Relaxed point defects in BeCN2 (I-4m2)

Each is one defect in a periodic cell, named by the atoms that it adds and removes. Nearby atoms may have rearranged, and its site needn't be the most stable one. Unless it was free, the lattice is the bulk crystal's, which may come from another functional.

One interstitial Mg atom (Be20C20MgN40, charge +2), loosely relaxed in r2SCAN:
81
Lattice="2.9701 2.9701 8.5706 7.4253 -4.4552 4.2853 5.9402 8.9103 0" pbc="T T T"
Mg 4.335 5.93 0.583
N 2.93 1.521 0.926
N 5.99 7.35 0.905
C 2.888 1.512 2.149
C 5.799 1.507 2.137
C 5.979 7.381 2.144
C 3.003 -1.495 2.162
C 6.007 4.478 2.184
N 8.58 1.464 3.342
N 5.906 -1.515 3.39
N 2.853 1.514 3.369
N 5.713 1.475 3.353
N 6.007 4.415 3.394
N 8.91 4.419 3.41
N 5.926 7.391 3.353
N 8.887 7.366 3.38
Be 7.371 -1.515 4.308
Be 7.092 1.443 4.268
Be 4.293 1.477 4.298
Be 7.471 4.42 4.343
Be 10.365 4.47 4.296
Be 13.36 4.454 4.29
Be 7.425 7.39 4.291
Be 10.357 7.385 4.294
Be 4.548 4.429 4.378
Be 9.328 1.524 4.732
N 7.344 8.884 5.106
N 7.391 -3.001 5.211
N 4.395 -0.029 5.186
N 7.344 0.006 5.236
N 4.447 2.95 5.242
N 7.417 2.872 5.23
N 10.37 5.902 5.247
N 10.21 0.104 5.262
N 10.258 2.881 5.263
N 7.421 5.903 5.257
C 7.749 8.899 6.258
C 4.686 -0.01 6.367
C 13.305 5.939 6.433
C 7.508 0 6.456
C 10.376 0.021 6.502
C 7.405 2.934 6.462
C 4.445 2.952 6.466
C 10.34 2.97 6.51
C 10.354 5.946 6.469
C 7.38 5.972 6.476
N 8.125 8.92 7.404
N 10.845 8.923 7.57
N 7.661 0.003 7.662
N 10.525 -0.015 7.693
N 4.448 2.959 7.688
N 7.429 3.005 7.675
N 10.416 3.02 7.708
N 7.35 6.048 7.703
N 10.343 5.992 7.693
N 13.288 5.98 7.653
Be 9.451 8.937 8.419
Be 6.203 0.024 8.607
Be 5.928 2.989 8.61
Be 8.877 3 8.648
Be 11.929 2.983 8.642
Be 5.854 5.939 8.57
Be 14.756 5.941 8.56
Be 8.868 5.981 8.576
Be 11.852 5.984 8.585
Be 9.017 -0.01 8.669
N 6.037 1.508 9.51
N 8.983 1.506 9.516
N 11.927 1.484 9.51
N 8.868 4.503 9.491
N 11.889 4.473 9.502
N 8.923 7.518 9.516
N 11.943 7.456 9.536
N 8.932 -1.497 9.552
C 8.925 1.485 10.741
C 11.866 1.493 10.734
C 11.736 4.458 10.709
C 11.908 7.426 10.757
C 14.836 7.377 10.772
N 11.819 1.505 11.955
N 14.814 7.341 11.999

One interstitial Mg atom (Be20C20MgN40), loosely relaxed in r2SCAN:
81
Lattice="2.9701 2.9701 8.5706 7.4253 -4.4552 4.2853 5.9402 8.9103 0" pbc="T T T"
Be 5.885 8.718 0.038
N 2.978 1.373 0.878
N 5.673 7.246 0.858
N 3.104 4.251 1.025
C 2.982 1.435 2.099
C 5.938 1.467 2.12
C 5.983 4.445 2.116
C 5.183 7.382 2.126
C 8.925 7.384 2.114
N 2.978 1.531 3.315
N 5.915 1.459 3.346
N 5.937 4.448 3.338
N 5.767 7.394 3.286
N 8.889 7.384 3.332
N 5.93 -1.479 3.384
N 8.875 1.592 3.498
N 8.896 4.386 3.471
Be 7.252 7.438 4.07
Be 7.405 -1.571 4.313
Be 4.415 -1.421 4.282
Be 7.31 1.362 4.294
Be 4.424 1.514 4.271
Be 4.488 4.467 4.334
Be 7.312 4.56 4.288
Be 10.532 4.598 4.4
Mg 11.192 1.589 4.498
Be 9.011 2.96 4.509
N 7.358 8.91 4.964
N 7.403 -3.089 5.198
N 7.402 -0.061 5.24
N 4.429 0.053 5.2
N 4.506 2.967 5.22
N 7.445 2.962 5.179
N 7.365 5.984 5.177
N 10.403 6.073 5.247
N 10.336 3.215 5.326
C 7.704 8.837 6.137
C 4.62 0.012 6.408
C 4.455 2.922 6.444
C 7.447 2.953 6.429
C 13.328 5.887 6.417
C 7.411 5.952 6.398
C 10.482 -0.108 6.521
C 7.516 -0.035 6.459
C 11.006 3.076 6.52
C 10.414 6.011 6.468
N 8.005 8.744 7.302
N 7.445 2.93 7.627
N 7.44 5.897 7.622
N 13.322 5.989 7.636
N 10.699 8.875 7.619
N 7.59 -0.009 7.675
N 10.465 0.033 7.735
N 4.427 2.864 7.664
N 10.53 2.99 7.714
N 10.429 5.934 7.687
Be 8.889 -2.942 8.494
Be 9.071 2.962 8.521
Be 8.928 5.918 8.549
Be 9.219 8.929 8.544
Be 6.125 -0.012 8.575
Be 9.02 0.016 8.611
Be 5.912 2.887 8.579
Be 5.97 5.851 8.591
Be 11.905 5.911 8.59
Be 11.92 2.939 8.67
N 8.954 -1.506 9.47
N 5.999 1.436 9.462
N 8.97 1.504 9.509
N 8.929 4.443 9.472
N 8.998 7.399 9.465
N 11.936 1.444 9.583
N 11.931 4.472 9.624
N 11.965 7.427 9.594
C 8.907 -1.489 10.691
C 8.933 1.501 10.731
C 11.9 1.446 10.8
C 11.892 4.52 10.833
C 11.913 7.394 10.8
N 14.819 7.46 11.91
N 11.88 1.464 12.025

One interstitial Mg atom (Be20C20MgN40, charge -2), loosely relaxed in r2SCAN:
81
Lattice="2.9701 2.9701 8.5706 7.4253 -4.4552 4.2853 5.9402 8.9103 0" pbc="T T T"
N 2.947 1.475 0.886
N 6.242 8.108 1.252
C 5.922 1.425 2.143
C 2.969 1.473 2.107
C 5.942 4.424 2.109
C 8.911 7.405 2.141
C 6.075 7.799 2.413
N 2.978 1.464 3.323
N 8.833 1.519 3.296
N 5.963 4.543 3.32
N 5.935 -1.394 3.366
N 5.915 1.558 3.357
N 8.935 4.469 3.376
N 8.911 7.438 3.365
N 5.942 7.422 3.567
Be 7.459 -4.098 4.217
Be 4.475 -1.499 4.248
Be 10.329 1.346 4.156
Be 4.41 1.531 4.245
Be 4.319 4.483 4.222
Be 7.413 -1.246 4.27
Be 7.407 1.608 4.282
Be 10.426 4.361 4.31
Be 7.429 4.552 4.289
Be 7.431 7.54 4.458
Mg 12.219 2.734 4.653
N 7.415 -2.65 5.17
N 4.457 0.021 5.171
N 10.365 0.09 5.229
N 7.393 0.195 5.236
N 10.351 2.753 5.207
N 4.443 2.973 5.166
N 7.409 3.084 5.19
N 10.422 5.906 5.196
N 7.426 9.054 5.182
N 7.468 5.987 5.271
C 7.372 -2.773 6.382
C 4.471 -0.03 6.383
C 10.359 0.595 6.439
C 10.361 2.221 6.436
C 4.465 3.017 6.383
C 7.426 3.006 6.412
C 10.359 5.885 6.414
C 7.463 9.547 6.369
C 7.416 0.082 6.457
C 7.416 5.924 6.49
N 7.522 8.793 7.535
N 10.38 -0.038 7.621
N 7.431 2.902 7.628
N 10.39 2.877 7.589
N 4.49 3.077 7.606
N 10.314 5.901 7.639
N 13.285 5.966 7.59
N 10.396 8.777 7.612
N 7.418 -0.065 7.667
N 7.393 5.862 7.709
Be 8.879 8.146 8.071
Be 8.887 -2.952 8.492
Be 9.007 2.815 8.505
Be 11.755 2.918 8.538
Be 11.84 5.913 8.541
Be 9.042 -0.174 8.629
Be 5.947 2.972 8.553
Be 8.868 5.714 8.583
Be 11.898 8.86 8.585
Be 5.896 6.051 8.704
N 11.804 4.452 9.429
N 5.939 1.444 9.485
N 8.876 1.372 9.503
N 11.877 1.448 9.54
N 8.904 4.288 9.497
N 8.88 7.251 9.462
N 11.853 7.385 9.502
N 8.926 -1.649 9.558
C 11.804 4.472 10.647
C 8.891 1.452 10.713
C 14.884 6.705 10.728
C 11.893 7.411 10.725
C 11.885 1.523 10.754
N 11.877 1.632 11.976
N 14.932 7.281 11.994

One interstitial Mg atom (Be20C20MgN40, charge -4), loosely relaxed in r2SCAN:
81
Lattice="2.9701 2.9701 8.5706 7.4253 -4.4552 4.2853 5.9402 8.9103 0" pbc="T T T"
Be 5.935 8.863 0.073
N 6.012 7.189 0.814
N 2.953 1.545 0.964
C 3.005 -1.474 2.149
C 6.028 5.092 2.14
C 5.986 6.709 2.066
C 2.898 1.547 2.186
C 5.821 1.458 2.167
N 5.908 7.392 3.193
N 8.531 1.541 3.267
N 5.979 4.524 3.347
N 5.901 -1.576 3.371
N 2.854 1.548 3.403
N 5.709 1.516 3.381
N 8.865 4.492 3.439
N 8.882 7.383 3.365
Be 4.515 -1.5 4.231
Be 7.296 -1.497 4.216
Be 4.518 4.524 4.152
Be 7.255 7.399 4.163
Be 4.303 1.549 4.297
Be 7.111 1.521 4.277
Be 7.29 4.498 4.288
Be 10.328 4.506 4.404
Be 9.565 1.502 4.498
N 7.29 8.923 5.006
N 10.255 0.217 5.147
N 4.398 0.024 5.18
N 7.308 0.032 5.185
N 10.201 2.866 5.209
N 4.416 2.997 5.24
N 7.444 -3.024 5.263
N 7.309 2.953 5.254
N 7.406 5.978 5.315
N 10.316 5.961 5.313
C 7.768 8.794 6.121
C 4.696 0.009 6.362
C 7.501 0.017 6.396
C 10.437 0.679 6.388
C 10.362 2.32 6.448
C 4.443 2.991 6.458
C 7.392 2.959 6.482
C 13.342 5.95 6.478
C 7.402 5.979 6.538
C 10.346 5.961 6.531
N 8.171 8.635 7.245
N 10.569 0.022 7.513
N 7.65 0.005 7.603
N 10.404 2.916 7.605
N 10.841 8.888 7.565
N 4.475 2.981 7.686
N 7.453 2.959 7.7
N 13.306 6.085 7.693
N 7.396 5.989 7.769
N 10.382 5.998 7.754
Be 11.91 2.934 8.405
Be 9.356 8.726 8.438
Be 9.187 -0.039 8.498
Be 6.232 0.029 8.591
Be 5.965 3.021 8.609
Be 11.88 6.006 8.594
Be 8.831 -2.814 8.656
Be 9.078 2.769 8.697
Be 8.921 6.019 8.739
Be 5.875 6.109 8.68
N 11.901 4.473 9.434
N 6.04 1.524 9.495
N 11.923 1.547 9.544
N 8.941 4.392 9.53
N 9.055 7.508 9.526
N 8.975 -1.392 9.573
N 9.005 1.262 9.558
N 11.991 7.475 9.569
C 11.693 4.479 10.628
C 8.912 -0.877 10.761
C 8.931 0.745 10.753
C 11.875 1.541 10.756
C 11.906 7.466 10.791
N 11.84 1.526 11.992
N 14.78 7.366 11.988
Mg 14.735 5.514 12.646

One interstitial Mg atom (Be20C20MgN40, charge -3, atomic moments summing to 0.6 μB), loosely relaxed in r2SCAN:
81
Lattice="2.9701 2.9701 8.5706 7.4253 -4.4552 4.2853 5.9402 8.9103 0" pbc="T T T"
Be 5.968 8.722 0.133
Mg 4.393 5.922 0.534
N 2.96 1.542 0.94
N 6.064 7.212 0.877
C 3.009 -1.483 2.134
C 5.808 1.523 2.127
C 6.008 5.139 2.143
C 5.993 6.73 2.132
C 2.9 1.531 2.158
N 5.696 1.437 3.343
N 8.49 1.442 3.267
N 5.974 4.492 3.303
N 8.881 7.346 3.349
N 5.912 7.411 3.264
N 5.911 -1.573 3.401
N 2.846 1.512 3.376
N 8.887 4.405 3.414
Be 4.529 4.503 4.182
Be 7.251 7.408 4.194
Be 7.39 -1.553 4.305
Be 4.293 1.498 4.278
Be 7.095 1.461 4.267
Be 7.297 4.463 4.255
Be 10.348 7.32 4.282
Be 10.323 4.269 4.447
Be 9.523 1.463 4.495
N 7.289 8.918 5.035
N 7.399 -3.07 5.225
N 4.381 -0.061 5.156
N 10.23 0.187 5.222
N 10.232 2.758 5.176
N 4.428 2.932 5.243
N 7.296 2.912 5.205
N 7.299 -0.021 5.252
N 10.361 5.849 5.257
N 7.425 5.94 5.293
C 7.754 8.901 6.169
C 4.718 -0.024 6.329
C 7.391 2.975 6.425
C 13.311 5.922 6.442
C 7.539 0.009 6.456
C 10.415 0.724 6.5
C 10.38 2.259 6.471
C 4.448 2.943 6.463
C 10.357 5.926 6.479
C 7.392 6.004 6.512
N 8.177 8.891 7.288
N 10.901 8.929 7.521
N 10.53 0.039 7.639
N 10.44 2.988 7.589
N 7.462 3.053 7.643
N 7.7 0.036 7.664
N 4.475 2.952 7.691
N 7.365 6.09 7.742
N 10.363 6.058 7.693
N 13.293 6.073 7.652
Be 11.899 2.965 8.417
Be 9.458 8.896 8.407
Be 9.074 3.052 8.493
Be 6.246 0.045 8.594
Be 9.192 0.015 8.561
Be 5.979 3.037 8.578
Be 11.853 6.02 8.576
Be 14.753 5.993 8.559
Be 5.865 6.121 8.711
Be 8.899 6.126 8.69
N 11.876 4.521 9.44
N 6.069 1.541 9.483
N 8.976 1.553 9.53
N 8.923 4.544 9.491
N 11.974 7.496 9.543
N 9.012 7.607 9.466
N 8.959 -1.476 9.584
N 11.937 1.519 9.578
C 11.666 4.473 10.633
C 8.926 1.487 10.741
C 11.88 1.511 10.787
C 11.909 7.442 10.769
C 14.852 7.367 10.809
N 11.831 1.51 12.025
N 14.818 7.279 12.032

One interstitial Mg atom (Be20C20MgN40, charge -1, atomic moments summing to 0.6 μB), loosely relaxed in r2SCAN:
81
Lattice="2.9701 2.9701 8.5706 7.4253 -4.4552 4.2853 5.9402 8.9103 0" pbc="T T T"
Be 5.9 8.724 0.047
N 5.718 7.28 0.829
N 2.98 1.371 0.878
N 3.094 4.246 1.034
C 2.989 -1.525 2.111
C 2.979 1.433 2.098
C 5.924 1.473 2.126
C 5.976 4.451 2.122
N 2.971 1.53 3.314
N 5.936 4.441 3.345
N 5.779 7.373 3.287
N 8.896 7.385 3.328
N 5.932 -1.47 3.39
N 5.894 1.459 3.353
N 8.881 4.37 3.445
N 8.815 1.562 3.49
Be 7.218 7.437 4.046
Be 7.404 -1.563 4.319
Be 4.414 -1.422 4.281
Be 7.298 1.363 4.29
Be 4.415 1.515 4.27
Be 4.491 4.48 4.333
Be 7.323 4.55 4.283
Be 10.54 4.589 4.414
Be 9.037 2.93 4.5
Mg 11.294 1.609 4.634
N 7.362 8.91 4.968
N 7.408 -3.074 5.196
N 4.413 0.054 5.198
N 4.501 2.967 5.21
N 7.448 2.958 5.178
N 7.379 5.968 5.184
N 10.402 6.082 5.247
N 7.384 -0.059 5.253
N 10.336 3.228 5.295
C 7.686 8.828 6.147
C 4.606 0.014 6.405
C 4.465 2.93 6.435
C 12.569 2.925 6.397
C 7.451 2.953 6.427
C 7.413 5.939 6.404
C 13.327 5.886 6.415
C 10.482 -0.106 6.53
C 7.507 -0.032 6.469
C 11.074 3.053 6.493
C 10.413 6.009 6.468
N 7.974 8.719 7.313
N 7.446 2.929 7.625
N 7.432 5.891 7.63
N 13.323 5.987 7.634
N 10.689 8.878 7.615
N 7.587 -0.005 7.684
N 10.465 0.031 7.744
N 4.445 2.881 7.654
N 10.54 2.991 7.714
N 10.42 5.935 7.687
Be 8.881 -2.95 8.5
Be 9.13 2.967 8.493
Be 9.212 8.952 8.548
Be 6.116 -0.014 8.577
Be 9.021 0.018 8.616
Be 5.924 2.888 8.573
Be 11.922 2.928 8.631
Be 5.966 5.859 8.596
Be 8.924 5.919 8.551
Be 11.903 5.89 8.583
N 8.949 -1.51 9.463
N 6 1.438 9.459
N 8.969 1.499 9.516
N 8.922 4.45 9.479
N 8.992 7.406 9.47
N 11.941 1.431 9.601
N 11.944 4.498 9.619
N 11.961 7.433 9.571
C 8.907 -1.481 10.686
C 8.933 1.5 10.735
C 11.901 1.44 10.815
C 11.865 4.52 10.827
C 11.901 7.39 10.778
N 14.824 7.488 11.901
N 11.877 1.471 12.041

One interstitial Mg atom (Be20C20MgN40, charge +1, atomic moments summing to 0.7 μB), loosely relaxed in r2SCAN:
81
Lattice="2.9701 2.9701 8.5706 7.4253 -4.4552 4.2853 5.9402 8.9103 0" pbc="T T T"
N 3.004 1.287 0.911
N 5.844 7.415 0.91
N 3.008 4.055 1.113
C 2.983 1.381 2.128
C 5.935 1.48 2.099
C 5.964 4.488 2.12
C 5.231 7.429 2.142
C 8.924 7.364 2.126
N 2.961 1.52 3.34
N 5.9 1.479 3.325
N 5.96 4.478 3.342
N 5.809 7.414 3.289
N 8.905 7.387 3.343
N 5.94 -1.461 3.383
N 8.849 1.58 3.454
N 8.947 4.388 3.457
Be 7.304 7.446 4.11
Be 4.438 -1.453 4.286
Be 7.412 -1.502 4.316
Mg 10.776 1.246 4.319
Be 7.279 1.403 4.288
Be 4.423 1.504 4.269
Be 4.502 4.472 4.344
Be 7.343 4.579 4.285
Be 10.611 4.543 4.371
Be 9.028 2.986 4.476
N 7.373 8.911 5.013
N 7.453 -2.986 5.217
N 4.424 0.028 5.199
N 7.39 0.004 5.238
N 4.526 2.961 5.214
N 7.49 2.998 5.176
N 10.442 3.073 5.224
N 7.387 5.995 5.186
N 10.434 6.003 5.239
C 7.659 8.898 6.2
C 4.571 0 6.411
C 4.497 2.933 6.436
C 7.48 2.966 6.427
C 13.35 5.944 6.437
C 7.401 5.965 6.408
C 7.489 -0.001 6.459
C 11.057 3.012 6.452
C 10.413 5.975 6.46
C 10.444 -0.215 6.596
N 7.882 8.892 7.392
N 7.471 2.916 7.623
N 10.56 2.968 7.635
N 7.407 5.92 7.634
N 10.619 8.875 7.629
N 7.554 -0.014 7.676
N 4.489 2.904 7.658
N 10.403 5.946 7.683
N 13.318 5.987 7.657
N 10.461 0.024 7.791
Be 8.882 -2.932 8.521
Be 9.091 2.961 8.504
Be 9.139 8.928 8.512
Be 6.074 -0.033 8.567
Be 8.987 0.029 8.632
Be 5.952 2.847 8.582
Be 3.027 2.973 8.579
Be 5.943 5.733 8.616
Be 8.908 5.943 8.553
Be 11.881 5.926 8.572
Be 11.918 2.926 8.656
N 8.947 4.453 9.45
N 8.942 -1.497 9.497
N 5.966 1.399 9.472
N 8.972 1.528 9.507
N 8.93 7.457 9.465
N 11.942 1.461 9.575
N 11.901 4.459 9.58
N 11.934 7.409 9.579
C 8.97 -1.469 10.716
C 8.938 1.526 10.73
C 11.905 1.454 10.793
C 11.858 4.507 10.783
C 11.927 7.384 10.785
N 14.932 7.5 11.936
N 11.883 1.457 12.016

One interstitial P atom (Be20C20N40P, charge -3), loosely relaxed in r2SCAN:
81
Lattice="2.9701 2.9701 8.5706 7.4253 -4.4552 4.2853 5.9402 8.9103 0" pbc="T T T"
Be 0.094 0.073 0.059
N 2.99 1.438 0.91
N 6.075 7.881 1.281
P 5.076 6.569 1.371
C 5.919 1.413 2.11
C 2.971 1.485 2.128
C 5.779 4.897 2.062
C 8.35 7.532 2.249
C 6.814 7.717 2.417
N 5.984 -1.478 3.283
N 5.826 1.484 3.325
N 8.684 1.474 3.306
N 2.943 1.556 3.346
N 8.876 4.443 3.321
N 5.927 4.491 3.311
N 8.924 7.41 3.412
N 6.27 7.471 3.568
Be 4.448 -1.526 4.152
Be 7.43 -1.394 4.243
Be 7.311 4.444 4.2
Be 4.536 4.474 4.228
Be 4.402 1.491 4.27
Be 7.277 1.534 4.263
Be 10.148 1.469 4.26
Be 10.276 4.318 4.345
Be 7.625 7.386 4.463
N 7.452 -2.812 5.173
N 10.268 -0.05 5.23
N 4.451 -0.015 5.151
N 7.339 0.06 5.197
N 10.137 2.901 5.184
N 4.423 2.965 5.182
N 7.286 2.974 5.181
N 10.436 5.89 5.16
N 7.528 9.055 5.162
N 7.544 5.87 5.322
C 10.872 2.731 6.302
C 7.23 8.86 6.323
C 7.432 -2.855 6.393
C 7.333 0.047 6.422
C 4.461 2.989 6.406
C 7.419 2.955 6.396
C 10.421 5.888 6.382
C 10.247 8.88 6.37
C 10.309 -0.041 6.452
C 7.488 5.831 6.537
N 7.027 8.553 7.482
N 7.331 0.033 7.644
N 7.518 2.931 7.615
N 10.63 2.947 7.56
N 4.506 3.019 7.625
N 10.409 5.895 7.607
N 13.365 6.012 7.614
N 10.115 8.856 7.588
N 10.351 -0.023 7.671
N 7.448 5.824 7.76
Be 8.558 8.441 8.312
Be 9.122 2.954 8.404
Be 12.085 2.986 8.481
Be 11.875 5.973 8.529
Be 8.913 -2.904 8.55
Be 8.856 0.002 8.578
Be 6.003 2.849 8.629
Be 5.94 5.907 8.588
Be 8.977 5.846 8.661
Be 11.779 9.03 8.691
N 8.987 1.482 9.411
N 11.807 7.444 9.447
N 8.85 -1.453 9.528
N 11.955 1.492 9.497
N 9.023 4.325 9.47
N 11.953 4.504 9.454
N 8.876 7.257 9.48
N 5.896 1.498 9.57
C 8.958 1.488 10.628
C 11.932 1.508 10.711
C 11.782 4.477 10.663
C 11.829 7.434 10.673
C 14.868 7.4 10.755
N 11.907 1.527 11.939
N 14.921 7.329 11.974

One interstitial P atom (Be20C20N40P, charge -1), loosely relaxed in r2SCAN:
81
Lattice="2.9701 2.9701 8.5706 7.4253 -4.4552 4.2853 5.9402 8.9103 0" pbc="T T T"
N 5.888 7.425 0.815
N 3.056 4.232 0.892
C 5.929 7.441 2.049
C 3.013 -1.47 2.064
C 2.993 1.438 2.064
C 5.95 4.476 2.074
C 5.938 1.552 2.194
N 2.989 1.528 3.285
N 5.93 4.493 3.292
N 8.932 4.551 3.343
N 5.968 7.46 3.266
N 8.971 7.477 3.29
N 5.975 -1.389 3.422
N 8.955 1.405 3.406
N 5.95 1.522 3.412
Be 10.538 1.124 4.13
Be 1.499 1.503 4.185
Be 4.475 4.504 4.244
Be 10.431 4.761 4.19
Be 7.479 7.427 4.178
Be 7.462 -1.432 4.285
Be 4.472 -1.341 4.268
Be 4.446 1.572 4.251
Be 7.353 4.397 4.337
Be 7.397 1.61 4.365
N 7.463 8.926 5.048
N 4.38 3.037 5.135
N 7.449 5.993 5.139
N 7.462 -2.97 5.151
N 7.449 0.017 5.214
N 4.429 0.117 5.183
P 10.581 2.898 5.179
N 7.22 3.038 5.232
N 4.585 5.945 5.212
N 10.407 6.131 5.205
N 9.201 2.425 6.155
C 7.513 8.839 6.262
C 7.438 -2.963 6.372
C 10.432 -0.099 6.392
C 7.454 0.007 6.432
C 4.484 0.062 6.4
C 7.879 2.891 6.386
C 4.457 2.999 6.351
C 7.457 5.931 6.359
C 10.421 6.015 6.423
C 10.285 2.748 6.884
N 7.541 8.715 7.476
N 10.408 0.039 7.606
N 4.501 2.951 7.572
N 7.554 2.981 7.644
N 7.459 5.861 7.58
N 10.431 5.899 7.639
N 13.37 5.971 7.592
N 10.453 8.898 7.619
N 7.456 -0.003 7.655
N 10.464 3.017 8.091
Be 6.07 2.944 8.396
Be 5.979 -0.013 8.541
Be 8.928 0.013 8.54
Be 3.027 3.011 8.483
Be 5.988 5.787 8.517
Be 8.918 5.906 8.543
Be 8.954 8.864 8.487
Be 11.927 5.956 8.568
Be 8.881 2.973 8.708
Be 11.979 3.05 8.662
N 8.922 -1.519 9.409
N 5.955 1.465 9.417
N 5.964 4.342 9.42
N 8.941 7.424 9.42
N 8.869 4.523 9.547
N 12.038 4.545 9.541
N 11.897 7.43 9.467
N 8.893 1.395 9.561
C 8.94 -1.45 10.626
C 11.941 1.465 10.714
C 11.901 7.467 10.693
C 8.928 1.464 10.774
C 11.965 4.483 10.76
N 14.899 7.575 11.845
N 11.903 1.456 11.937

One interstitial P atom (Be20C20N40P, charge +1), relaxed in r2SCAN:
81
Lattice="2.9701 2.9701 8.5706 7.4253 -4.4552 4.2853 5.9402 8.9103 0" pbc="T T T"
N 5.755 7.306 0.784
N 2.913 1.24 0.893
N 3.023 4.079 0.924
C 2.978 1.388 2.103
C 5.989 4.406 2.12
C 8.867 7.392 2.098
C 5.98 1.49 2.195
C 5.498 7.195 2.154
N 3.028 1.585 3.308
N 5.989 4.465 3.338
N 5.876 7.435 3.323
N 8.921 7.518 3.311
N 5.953 -1.4 3.418
N 9.094 1.394 3.448
N 6.076 1.545 3.409
N 8.954 4.55 3.414
Be 4.509 1.631 4.244
Be 7.403 7.466 4.162
Be 7.428 -1.512 4.319
Be 4.434 -1.25 4.263
Be 7.543 1.466 4.339
Be 4.477 4.526 4.251
Be 7.456 4.474 4.291
Be 10.379 4.855 4.321
N 7.441 8.963 5.055
N 7.399 -3.049 5.196
N 7.491 -0.028 5.239
N 4.468 0.214 5.17
N 7.543 2.982 5.226
N 4.495 3.08 5.159
N 7.406 5.995 5.161
N 10.353 6.317 5.267
P 11.538 2.367 5.382
N 10.542 3.744 5.62
C 7.525 8.783 6.25
C 10.409 -0.18 6.416
C 4.526 0.083 6.377
C 7.451 2.916 6.447
C 4.438 2.989 6.374
C 7.411 5.879 6.378
C 13.346 5.887 6.42
C 7.474 -0.047 6.462
C 10.379 6.179 6.478
C 10.316 3.537 6.842
N 7.587 8.527 7.448
N 10.399 0.072 7.614
N 4.392 2.873 7.589
N 7.415 5.731 7.596
N 13.36 5.949 7.64
N 10.498 8.802 7.585
N 7.461 -0.068 7.683
N 7.367 2.835 7.663
N 10.397 5.92 7.677
N 10.268 3.038 7.928
Be 9.044 8.664 8.405
Be 8.938 -2.914 8.506
Be 5.855 2.797 8.531
Be 2.954 2.956 8.509
Be 5.936 5.643 8.542
Be 8.927 -0.004 8.584
Be 8.868 5.83 8.574
Be 11.909 5.928 8.606
Be 11.917 8.811 8.567
Be 8.73 2.898 8.72
Be 11.937 2.983 8.707
N 8.958 -1.501 9.501
N 5.826 1.348 9.454
N 11.884 1.498 9.506
N 8.935 7.33 9.465
N 11.903 7.368 9.543
N 8.832 1.412 9.554
N 8.8 4.409 9.552
N 11.929 4.473 9.575
C 11.864 1.433 10.728
C 14.826 7.431 10.717
C 8.89 1.475 10.773
C 11.998 4.438 10.793
C 11.921 7.433 10.761
N 11.863 1.366 11.945
N 14.784 7.487 11.946
Be 13.565 3.879 12.675

One interstitial P atom (Be20C20N40P, charge -2, atomic moments summing to 0.6 μB), loosely relaxed in r2SCAN:
81
Lattice="2.9701 2.9701 8.5706 7.4253 -4.4552 4.2853 5.9402 8.9103 0" pbc="T T T"
N 2.972 1.436 0.923
P 4.967 6.988 1.222
N 6.16 8.093 1.266
C 5.901 1.382 2.109
C 2.953 1.465 2.142
C 5.921 4.303 2.132
C 8.375 7.535 2.251
C 6.849 7.768 2.389
N 5.96 -1.426 3.29
N 5.819 1.501 3.322
N 8.7 1.478 3.284
N 5.946 4.474 3.341
N 8.896 4.457 3.319
N 2.928 1.507 3.362
N 8.927 7.411 3.425
N 6.267 7.453 3.509
Be 4.442 -1.52 4.174
Be 7.413 -1.298 4.231
Be 7.574 -4.214 4.318
Be 10.133 1.421 4.265
Be 4.385 1.463 4.291
Be 7.293 1.566 4.254
Be 10.34 4.328 4.293
Be 4.447 4.455 4.264
Be 7.429 4.481 4.279
Be 7.608 7.396 4.45
N 7.458 -2.676 5.171
N 10.258 -0.076 5.218
N 4.436 -0.018 5.23
N 7.34 0.137 5.195
N 10.113 2.862 5.156
N 4.413 2.958 5.168
N 7.313 3.013 5.174
N 10.448 5.873 5.158
N 7.477 9.017 5.21
N 7.535 5.878 5.301
C 10.847 2.842 6.314
C 7.428 -2.783 6.386
C 10.317 -0.051 6.437
C 7.331 0.084 6.418
C 4.477 3.01 6.392
C 7.423 2.961 6.394
C 10.413 5.868 6.377
C 7.269 8.83 6.391
C 10.23 8.876 6.449
C 7.46 5.819 6.514
N 7.33 0.023 7.638
N 7.508 2.902 7.61
N 10.577 2.943 7.568
N 4.538 3.079 7.605
N 10.383 5.864 7.604
N 13.352 6.003 7.603
N 7.113 8.54 7.566
N 10.364 -0.034 7.657
N 7.411 5.78 7.732
N 10.112 8.85 7.672
Be 9.09 2.882 8.424
Be 12.079 2.986 8.444
Be 11.873 5.955 8.516
Be 8.599 8.482 8.458
Be 8.887 -2.944 8.562
Be 8.847 -0.029 8.568
Be 6.003 2.848 8.635
Be 8.936 5.716 8.56
Be 5.903 5.882 8.582
Be 11.794 9.031 8.692
N 8.981 1.431 9.421
N 11.948 4.482 9.429
N 11.8 7.43 9.445
N 8.848 -1.482 9.515
N 11.968 1.468 9.458
N 8.99 4.27 9.468
N 8.856 7.111 9.493
N 5.922 1.493 9.576
C 8.937 1.481 10.638
C 11.792 4.467 10.638
C 8.936 -1.492 10.74
C 11.927 1.508 10.675
C 11.841 7.432 10.668
N 11.887 1.56 11.899
N 14.941 7.409 11.964
